Relaxed structures from a DFT study of the threading edge (a-type) dislocation in GaN (P63mc)

They can include metastable forms and reference structures, such as a clean host or a free molecule. Learned potentials proposed many of the starting structures, and made any amorphous part.

A clean dipole's atoms and cell (170 Ga and 170 N atoms), relaxed in r2SCAN:
340
Lattice="27.1073 0 -0.0001 1.6666 27.6388 -0.0002 0 0 5.1837" pbc="T T T"
Ga 19.481 0.194 0
Ga 16.12 0.285 0
Ga 12.718 0.48 -0.001
Ga 18.452 19.75 0
Ga 15.44 19.963 0
Ga 12.34 20.103 -0.001
Ga 21.127 22.327 0.041
Ga 24.714 22.529 0.002
Ga 17.567 22.564 0.003
Ga 19.435 25.134 0.005
Ga 22.844 25.109 0.004
Ga 16.01 25.343 0.001
Ga 26.275 25.281 0.001
Ga 21.162 19.181 0.124
N 18.024 8.425 1.945
N 21.158 8.38 1.945
N 24.296 8.43 1.944
N 14.929 8.562 1.945
N 27.403 8.573 1.943
N 3.317 8.798 1.934
N 11.912 8.777 1.937
N 6.133 9.195 1.885
N 9.094 9.175 1.889
N 19.625 11.173 1.936
N 22.692 11.172 1.936
N 16.584 11.306 1.938
N 25.738 11.304 1.937
N 1.624 11.536 1.935
N 13.596 11.529 1.938
N 4.559 11.83 1.92
N 10.665 11.817 1.922
N 7.617 11.943 1.916
N 21.157 13.917 1.925
N 18.142 14.031 1.93
N 24.176 14.02 1.928
N 15.174 14.287 1.937
N 27.147 14.281 1.935
N 3.019 14.525 1.932
N 12.2 14.523 1.934
N 6.07 14.661 1.931
N 9.156 14.66 1.931
N 19.673 16.714 1.913
N 22.643 16.697 1.91
N 16.75 17.039 1.936
N 25.566 17.02 1.933
N 1.454 17.245 1.937
N 13.758 17.255 1.939
N 4.512 17.386 1.939
N 7.612 17.434 1.939
N 10.708 17.391 1.94
N 21.164 19.478 1.916
N 18.418 19.778 1.93
N 23.896 19.754 1.927
N 15.421 19.976 1.94
N 26.889 19.95 1.937
N 2.879 20.088 1.943
N 12.333 20.108 1.945
N 6.029 20.167 1.945
N 9.191 20.174 1.946
N 19.481 0.17 1.966
N 22.836 0.203 1.965
N 16.124 0.257 1.967
N 26.234 0.344 1.962
N 12.722 0.449 1.966
N 2.537 0.518 1.964
N 9.316 0.644 1.97
N 5.941 0.67 1.969
N 17.84 2.917 1.961
N 21.153 2.889 1.96
N 24.483 2.947 1.96
N 14.498 3.033 1.963
N 0.75 3.084 1.961
N 11.096 3.233 1.968
N 4.169 3.272 1.966
N 7.635 3.445 1.981
N 19.527 5.624 1.955
N 22.787 5.631 1.954
N 16.264 5.696 1.957
N 26.068 5.716 1.956
N 12.962 5.848 1.962
N 2.287 5.877 1.96
N 9.559 6.12 1.973
N 5.703 6.15 1.971
N 21.131 22.315 2
N 17.563 22.54 1.967
N 24.72 22.503 1.965
N 14.187 22.746 1.958
N 28.115 22.698 1.956
N 4.326 22.833 1.955
N 7.612 22.892 1.955
N 10.888 22.864 1.956
N 19.438 25.11 1.975
N 22.842 25.084 1.975
N 26.274 25.247 1.965
N 16.012 25.313 1.967
N 2.571 25.425 1.96
N 12.623 25.507 1.964
N 5.941 25.563 1.961
N 9.28 25.596 1.963
Ga 19.49 2.021 2.591
Ga 16.148 2.107 2.591
Ga 22.827 2.051 2.59
Ga 26.198 2.182 2.591
Ga 12.76 2.295 2.593
Ga 2.495 2.358 2.593
Ga 5.926 2.53 2.596
Ga 9.335 2.505 2.597
Ga 21.157 4.731 2.589
Ga 17.878 4.76 2.589
Ga 24.446 4.787 2.589
Ga 0.661 4.918 2.589
Ga 14.578 4.875 2.59
Ga 4.056 5.11 2.594
Ga 11.203 5.075 2.595
Ga 7.644 5.311 2.633
Ga 16.429 7.535 2.591
Ga 19.576 7.464 2.59
Ga 22.742 7.47 2.59
Ga 25.898 7.552 2.59
Ga 1.9 7.699 2.591
Ga 13.33 7.675 2.592
Ga 4.91 7.911 2.59
Ga 10.318 7.888 2.592
Ga 21.158 10.212 2.589
Ga 18.067 10.26 2.59
Ga 24.253 10.264 2.589
Ga 15.019 10.403 2.59
Ga 27.308 10.411 2.589
Ga 3.195 10.638 2.585
Ga 12.029 10.622 2.586
Ga 6.112 10.984 2.584
Ga 9.112 10.969 2.585
Ga 19.621 12.995 2.586
Ga 22.693 12.993 2.586
Ga 16.587 13.139 2.587
Ga 25.734 13.135 2.586
Ga 1.606 13.379 2.584
Ga 13.612 13.376 2.586
Ga 4.578 13.642 2.587
Ga 10.643 13.632 2.588
Ga 7.613 13.742 2.587
Ga 21.154 15.721 2.58
Ga 24.191 15.836 2.581
Ga 18.125 15.85 2.582
Ga 15.185 16.133 2.586
Ga 27.135 16.124 2.584
Ga 3.021 16.352 2.588
Ga 12.196 16.352 2.589
Ga 6.073 16.48 2.588
Ga 9.15 16.479 2.589
Ga 19.708 18.521 2.567
Ga 22.607 18.499 2.564
Ga 16.85 18.885 2.588
Ga 25.461 18.862 2.585
Ga 1.371 19.079 2.587
Ga 13.837 19.092 2.589
Ga 4.474 19.215 2.588
Ga 10.745 19.221 2.589
Ga 7.612 19.263 2.588
Ga 19.214 21.495 2.577
Ga 23.065 21.46 2.576
Ga 26.49 21.75 2.579
Ga 15.802 21.782 2.58
Ga 2.706 21.911 2.584
Ga 12.501 21.934 2.585
Ga 5.984 21.997 2.586
Ga 9.241 22.005 2.587
Ga 21.136 24.183 2.59
Ga 24.601 24.333 2.588
Ga 17.675 24.374 2.588
Ga 28.02 24.524 2.587
Ga 14.272 24.581 2.588
Ga 4.285 24.666 2.588
Ga 7.615 24.729 2.589
Ga 10.93 24.701 2.589
Ga 22.828 26.946 2.59
Ga 19.455 26.972 2.591
Ga 26.231 27.086 2.59
Ga 16.052 27.158 2.591
Ga 2.533 27.259 2.591
Ga 5.931 27.407 2.591
Ga 9.289 27.445 2.591
Ga 12.65 27.354 2.591
Ga 7.607 8.456 2.715
N 21.158 4.746 4.547
N 17.881 4.775 4.548
N 24.444 4.806 4.546
N 0.656 4.941 4.548
N 16.437 7.531 4.536
N 19.579 7.464 4.537
N 22.74 7.472 4.537
N 25.89 7.551 4.534
N 1.881 7.688 4.529
N 13.349 7.662 4.532
N 4.874 7.885 4.519
N 10.352 7.861 4.522
N 7.605 8.16 4.508
N 18.062 10.248 4.531
N 21.158 10.204 4.531
N 24.258 10.253 4.53
N 15.012 10.383 4.531
N 27.316 10.394 4.529
N 3.204 10.619 4.525
N 12.019 10.6 4.527
N 6.127 10.942 4.502
N 9.097 10.925 4.504
N 19.613 12.979 4.523
N 22.7 12.978 4.522
N 16.57 13.116 4.526
N 25.751 13.113 4.524
N 1.622 13.357 4.527
N 13.596 13.351 4.529
N 4.593 13.618 4.52
N 10.628 13.607 4.522
N 7.613 13.721 4.516
N 21.153 15.696 4.508
N 18.104 15.821 4.514
N 24.21 15.808 4.512
N 15.174 16.109 4.529
N 27.145 16.102 4.527
N 3.031 16.335 4.529
N 12.185 16.333 4.53
N 6.077 16.466 4.528
N 9.145 16.465 4.528
N 22.636 18.443 4.477
N 19.675 18.464 4.48
N 25.453 18.841 4.525
N 16.858 18.862 4.529
N 1.367 19.066 4.535
N 13.841 19.077 4.537
N 4.474 19.209 4.536
N 10.746 19.213 4.537
N 7.612 19.259 4.537
N 2.702 21.923 4.548
N 12.506 21.942 4.549
N 5.983 22.008 4.546
N 9.243 22.014 4.547
N 19.49 2.043 4.555
N 16.147 2.131 4.556
N 22.829 2.076 4.553
N 26.199 2.214 4.552
N 12.758 2.325 4.559
N 2.496 2.391 4.557
N 9.332 2.529 4.567
N 5.928 2.554 4.567
N 14.583 4.892 4.55
N 4.05 5.136 4.557
N 11.207 5.099 4.559
N 7.64 5.323 4.592
N 19.211 21.518 4.565
N 23.067 21.489 4.563
N 15.808 21.791 4.553
N 26.483 21.762 4.551
N 21.135 24.194 4.572
N 17.674 24.405 4.559
N 24.601 24.367 4.558
N 14.272 24.606 4.555
N 28.02 24.555 4.552
N 4.287 24.691 4.552
N 7.617 24.75 4.552
N 10.93 24.721 4.553
N 19.454 26.995 4.562
N 22.829 26.969 4.561
N 26.234 27.12 4.555
N 16.048 27.19 4.558
N 2.536 27.295 4.554
N 5.934 27.435 4.557
N 12.646 27.382 4.559
N 9.289 27.468 4.558
Ga 22.839 0.232 5.183
Ga 26.237 0.379 5.183
Ga 2.539 0.553 5.183
Ga 5.942 0.693 5.183
Ga 9.315 0.666 5.183
Ga 17.84 2.937 5.181
Ga 21.155 2.909 5.18
Ga 24.485 2.973 5.18
Ga 0.75 3.115 5.18
Ga 14.497 3.058 5.18
Ga 4.169 3.306 5.18
Ga 11.095 3.265 5.18
Ga 7.634 3.456 5.182
Ga 19.529 5.633 5.178
Ga 22.786 5.642 5.178
Ga 16.269 5.704 5.177
Ga 26.064 5.728 5.175
Ga 2.28 5.889 5.171
Ga 12.968 5.857 5.172
Ga 9.556 6.144 5.169
Ga 5.705 6.179 5.168
Ga 18.025 8.418 5.18
Ga 21.158 8.376 5.18
Ga 24.296 8.424 5.179
Ga 14.932 8.547 5.181
Ga 27.399 8.559 5.179
Ga 3.308 8.777 5.177
Ga 11.919 8.754 5.179
Ga 6.163 9.139 5.156
Ga 9.061 9.117 5.158
Ga 19.62 11.159 5.18
Ga 22.697 11.159 5.18
Ga 16.574 11.286 5.18
Ga 25.749 11.286 5.179
Ga 1.635 11.514 5.176
Ga 13.585 11.505 5.178
Ga 4.579 11.803 5.173
Ga 10.645 11.788 5.174
Ga 7.616 11.918 5.171
Ga 21.157 13.896 5.179
Ga 18.126 14.007 5.18
Ga 24.192 13.997 5.179
Ga 15.158 14.263 5.177
Ga 27.164 14.259 5.176
Ga 3.036 14.504 5.178
Ga 12.182 14.5 5.179
Ga 6.077 14.646 5.178
Ga 9.149 14.644 5.178
Ga 19.657 16.669 5.177
Ga 22.658 16.654 5.176
Ga 16.741 17.017 5.178
Ga 25.574 17 5.177
Ga 1.461 17.227 5.181
Ga 13.751 17.236 5.182
Ga 4.517 17.375 5.181
Ga 7.612 17.427 5.181
Ga 10.703 17.379 5.182
Ga 23.859 19.728 5.182
Ga 26.869 19.94 5.182
Ga 2.872 20.086 5.182
Ga 6.028 20.169 5.182
Ga 9.193 20.175 5.182
Ga 28.109 22.72 5.181
Ga 14.192 22.764 5.182
Ga 4.325 22.851 5.181
Ga 7.613 22.908 5.181
Ga 10.891 22.879 5.181
Ga 2.572 25.457 5.183
Ga 12.622 25.531 5.183
Ga 5.943 25.588 5.182
Ga 9.28 25.618 5.182

A clean dipole's atoms and cell (170 Ga and 170 N atoms), relaxed in r2SCAN:
340
Lattice="27.1776 0 0.001 1.5206 27.6523 0.0105 0 0 5.1837" pbc="T T T"
Ga 21.693 1.528 0.002
Ga 18.355 1.592 0.002
Ga 25.04 1.584 0.003
Ga 1.265 1.752 0.003
Ga 14.973 1.764 0.003
Ga 4.688 1.942 0.003
Ga 11.57 1.951 0.003
Ga 6.254 4.737 0.004
Ga 10.011 4.754 0.005
Ga 20.143 9.786 0.004
Ga 23.252 9.753 0.004
Ga 26.352 9.833 0.005
Ga 17.069 9.922 0.004
Ga 2.215 10.029 0.004
Ga 14.048 10.118 0.004
Ga 14.228 15.851 0.007
Ga 5.032 15.964 0.007
Ga 8.11 16.045 0.008
Ga 11.191 16.003 0.009
Ga 15.832 18.599 0.009
Ga 3.424 18.68 0.009
Ga 12.761 18.74 0.011
Ga 6.526 18.789 0.011
Ga 9.65 18.808 0.011
Ga 17.59 21.314 0.01
Ga 1.67 21.366 0.01
Ga 4.853 21.5 0.012
Ga 11.247 21.545 0.012
Ga 14.429 21.456 0.012
Ga 8.051 21.561 0.012
Ga 23.216 23.644 0.026
Ga 19.661 23.895 0.017
Ga 26.779 23.921 0.018
Ga 3.014 24.125 0.014
Ga 16.267 24.097 0.014
Ga 12.942 24.24 0.012
Ga 6.356 24.258 0.012
Ga 9.652 24.295 0.012
Ga 21.521 26.462 0.013
Ga 24.91 26.465 0.014
Ga 18.096 26.658 0.015
Ga 28.352 26.667 0.016
Ga 14.698 26.85 0.014
Ga 4.592 26.857 0.014
Ga 7.983 27.006 0.012
Ga 11.321 27.004 0.012
N 23.255 9.757 1.949
N 26.357 9.839 1.95
N 2.228 10.04 1.948
N 5.166 10.368 1.929
N 11.088 10.409 1.93
N 8.126 10.645 1.906
N 21.698 12.533 1.94
N 24.757 12.557 1.94
N 18.666 12.681 1.946
N 27.773 12.759 1.945
N 3.561 13.059 1.943
N 12.683 13.125 1.945
N 6.572 13.285 1.936
N 9.669 13.305 1.937
N 23.215 15.254 1.92
N 20.215 15.397 1.934
N 26.207 15.451 1.934
N 17.245 15.673 1.949
N 1.99 15.776 1.946
N 5.018 15.983 1.947
N 11.204 16.022 1.949
N 8.109 16.06 1.948
N 21.773 18.047 1.886
N 24.635 18.084 1.89
N 18.864 18.431 1.946
N 27.548 18.495 1.946
N 20.77 21.127 1.927
N 25.655 21.158 1.93
N 21.694 1.504 1.969
N 18.358 1.566 1.97
N 25.038 1.554 1.97
N 1.267 1.72 1.968
N 14.972 1.737 1.968
N 4.693 1.915 1.97
N 11.565 1.928 1.97
N 8.133 2.094 1.977
N 23.34 4.243 1.964
N 20.052 4.257 1.964
N 26.655 4.319 1.965
N 16.751 4.354 1.965
N 2.852 4.488 1.967
N 13.397 4.527 1.968
N 6.3 4.707 1.976
N 9.963 4.726 1.977
N 21.697 6.988 1.958
N 24.913 7.011 1.958
N 0.965 7.129 1.958
N 18.49 7.054 1.959
N 15.28 7.197 1.96
N 4.218 7.352 1.956
N 12.043 7.405 1.958
N 7.348 7.792 1.956
N 8.92 7.803 1.956
N 20.146 9.793 1.95
N 17.067 9.935 1.952
N 14.032 10.133 1.951
N 15.667 12.903 1.95
N 14.24 15.87 1.951
N 15.834 18.617 1.954
N 3.421 18.694 1.953
N 6.525 18.797 1.955
N 9.653 18.816 1.956
N 12.767 18.752 1.956
N 17.591 21.318 1.96
N 1.667 21.365 1.959
N 4.852 21.494 1.963
N 11.249 21.542 1.964
N 14.432 21.456 1.963
N 8.052 21.557 1.963
N 23.215 23.592 2.004
N 19.656 23.863 1.984
N 26.783 23.885 1.984
N 3.017 24.096 1.974
N 16.264 24.073 1.974
N 6.356 24.236 1.973
N 12.943 24.222 1.973
N 9.653 24.279 1.972
N 21.526 26.429 1.987
N 24.904 26.43 1.987
N 18.098 26.626 1.98
N 28.35 26.629 1.981
N 4.592 26.824 1.977
N 14.7 26.822 1.977
N 7.98 26.98 1.979
N 11.325 26.979 1.979
Ga 20.019 0.645 2.595
Ga 23.37 0.645 2.595
Ga 16.629 0.816 2.596
Ga 26.776 0.816 2.597
Ga 3.019 1.007 2.597
Ga 13.23 1.008 2.597
Ga 6.444 1.18 2.594
Ga 9.82 1.181 2.594
Ga 18.384 3.418 2.595
Ga 21.693 3.356 2.595
Ga 25.01 3.404 2.595
Ga 1.198 3.558 2.595
Ga 15.039 3.579 2.595
Ga 4.611 3.753 2.6
Ga 11.646 3.77 2.6
Ga 8.133 3.971 2.601
Ga 20.078 6.102 2.596
Ga 23.311 6.087 2.596
Ga 16.848 6.2 2.595
Ga 26.558 6.161 2.595
Ga 2.65 6.325 2.594
Ga 13.603 6.369 2.594
Ga 5.949 6.53 2.596
Ga 10.32 6.552 2.597
Ga 21.693 8.828 2.597
Ga 18.566 8.897 2.599
Ga 24.832 8.85 2.598
Ga 0.771 8.967 2.598
Ga 15.479 9.043 2.599
Ga 3.829 9.179 2.6
Ga 12.44 9.239 2.601
Ga 6.746 9.55 2.594
Ga 9.518 9.566 2.594
Ga 20.146 11.626 2.597
Ga 23.236 11.586 2.596
Ga 26.321 11.671 2.598
Ga 17.102 11.78 2.598
Ga 2.171 11.884 2.596
Ga 14.099 11.987 2.597
Ga 5.138 12.191 2.596
Ga 11.119 12.232 2.597
Ga 8.126 12.401 2.597
Ga 21.682 14.347 2.594
Ga 24.761 14.37 2.594
Ga 18.655 14.515 2.596
Ga 27.779 14.591 2.596
Ga 15.68 14.755 2.597
Ga 3.565 14.892 2.597
Ga 12.678 14.959 2.599
Ga 6.582 15.09 2.6
Ga 9.65 15.11 2.6
Ga 23.215 17.03 2.588
Ga 20.205 17.205 2.595
Ga 26.217 17.258 2.597
Ga 17.283 17.524 2.597
Ga 1.962 17.616 2.598
Ga 14.26 17.709 2.6
Ga 5.001 17.806 2.601
Ga 11.196 17.846 2.601
Ga 8.095 17.881 2.601
Ga 19.049 20.27 2.611
Ga 27.376 20.328 2.612
Ga 3.303 20.521 2.603
Ga 15.962 20.452 2.603
Ga 6.47 20.626 2.601
Ga 9.648 20.646 2.601
Ga 12.817 20.584 2.601
Ga 21.308 22.893 2.616
Ga 25.125 22.919 2.618
Ga 17.885 23.132 2.605
Ga 1.383 23.174 2.605
Ga 4.725 23.322 2.602
Ga 14.563 23.287 2.601
Ga 8.016 23.39 2.602
Ga 11.284 23.377 2.601
Ga 23.214 25.507 2.605
Ga 19.76 25.701 2.606
Ga 26.679 25.719 2.607
Ga 2.93 25.924 2.606
Ga 16.351 25.904 2.605
Ga 6.318 26.075 2.604
Ga 9.653 26.122 2.603
Ga 12.981 26.062 2.604
Ga 21.768 19.739 2.676
Ga 24.651 19.775 2.683
N 23.305 6.095 4.55
N 16.872 6.202 4.549
N 26.534 6.168 4.549
N 2.571 6.319 4.545
N 13.686 6.358 4.546
N 5.694 6.491 4.526
N 10.582 6.511 4.527
N 21.69 8.824 4.543
N 24.826 8.846 4.542
N 18.568 8.888 4.543
N 0.756 8.956 4.54
N 15.495 9.026 4.542
N 3.792 9.159 4.536
N 12.481 9.216 4.538
N 6.675 9.534 4.507
N 9.594 9.551 4.507
N 20.137 11.612 4.538
N 23.235 11.576 4.536
N 26.328 11.657 4.537
N 17.092 11.759 4.54
N 2.182 11.864 4.537
N 14.094 11.966 4.542
N 5.136 12.184 4.529
N 11.124 12.225 4.53
N 8.128 12.365 4.518
N 21.674 14.331 4.526
N 24.772 14.354 4.526
N 18.637 14.49 4.534
N 27.8 14.567 4.534
N 15.666 14.732 4.542
N 3.578 14.879 4.537
N 12.669 14.945 4.54
N 6.591 15.073 4.535
N 9.643 15.093 4.536
N 23.219 17.014 4.497
N 20.196 17.18 4.52
N 26.229 17.234 4.523
N 17.277 17.503 4.544
N 1.97 17.601 4.541
N 14.253 17.695 4.547
N 5.007 17.796 4.544
N 11.189 17.836 4.546
N 8.095 17.874 4.545
N 21.836 19.773 4.464
N 24.585 19.814 4.472
N 20.016 0.67 4.564
N 23.372 0.672 4.564
N 16.627 0.846 4.56
N 26.776 0.851 4.56
N 3.018 1.041 4.56
N 13.23 1.036 4.561
N 6.449 1.216 4.565
N 9.815 1.214 4.565
N 18.385 3.436 4.557
N 21.693 3.373 4.557
N 25.008 3.425 4.557
N 1.19 3.582 4.556
N 15.046 3.597 4.557
N 4.598 3.771 4.564
N 11.66 3.784 4.564
N 8.134 4.033 4.577
N 20.082 6.108 4.55
N 19.051 20.274 4.557
N 27.379 20.336 4.557
N 15.956 20.448 4.556
N 3.309 20.521 4.555
N 6.471 20.628 4.554
N 9.646 20.648 4.554
N 12.813 20.583 4.555
N 21.324 22.925 4.581
N 25.112 22.955 4.582
N 1.376 23.199 4.571
N 17.893 23.151 4.572
N 4.722 23.342 4.565
N 14.565 23.302 4.566
N 8.014 23.406 4.563
N 11.284 23.39 4.563
N 23.215 25.536 4.584
N 19.76 25.737 4.574
N 26.679 25.759 4.574
N 16.351 25.935 4.57
N 2.929 25.96 4.569
N 6.32 26.105 4.569
N 9.652 26.144 4.568
N 12.977 26.089 4.57
Ga 7.022 7.71 5.09
Ga 9.25 7.726 5.091
Ga 8.133 2.129 5.184
Ga 20.052 4.271 5.185
Ga 23.338 4.26 5.185
Ga 26.648 4.339 5.184
Ga 16.756 4.369 5.183
Ga 2.832 4.504 5.181
Ga 13.417 4.539 5.181
Ga 21.695 6.993 5.186
Ga 24.9 7.017 5.185
Ga 0.922 7.132 5.182
Ga 18.5 7.056 5.185
Ga 15.324 7.195 5.182
Ga 4.073 7.344 5.183
Ga 12.192 7.394 5.183
Ga 5.144 10.367 5.183
Ga 11.113 10.407 5.184
Ga 8.128 10.569 5.172
Ga 21.692 12.522 5.187
Ga 24.763 12.546 5.188
Ga 18.653 12.663 5.188
Ga 27.786 12.741 5.188
Ga 15.656 12.882 5.188
Ga 3.572 13.047 5.186
Ga 12.676 13.112 5.189
Ga 6.587 13.257 5.188
Ga 9.657 13.276 5.188
Ga 23.217 15.245 5.18
Ga 20.2 15.379 5.183
Ga 26.225 15.432 5.184
Ga 17.232 15.65 5.186
Ga 2.005 15.758 5.186
Ga 21.776 18.063 5.154
Ga 24.636 18.1 5.156
Ga 18.868 18.414 5.177
Ga 27.548 18.482 5.179
Ga 20.793 21.102 5.17
Ga 25.637 21.138 5.174
